Relaxed crystal structures

NiMnCl4 (P21212), relaxed in r2SCAN+U:
{"group": "P2_12_12", "cell": {"a": 5.724, "b": 5.989, "c": 7.317}, "sites": [["Mn", "2a", 0, 0, 0.1286], ["Ni", "2a", 0, 0, 0.6199], ["Cl", "4c", 0.2789, 0.3339, 0.1362], ["Cl", "4c", 0.2704, 0.3263, 0.6162]]}

MnCl2 (Pbcn), relaxed in r2SCAN+U:
{"group": "Pbcn", "cell": {"a": 5.819, "b": 7.198, "c": 6.369}, "sites": [["Mn", "4c", 0, 0.1437, 0.25], ["Cl", "8d", 0.2595, 0.3838, 0.4207]]}
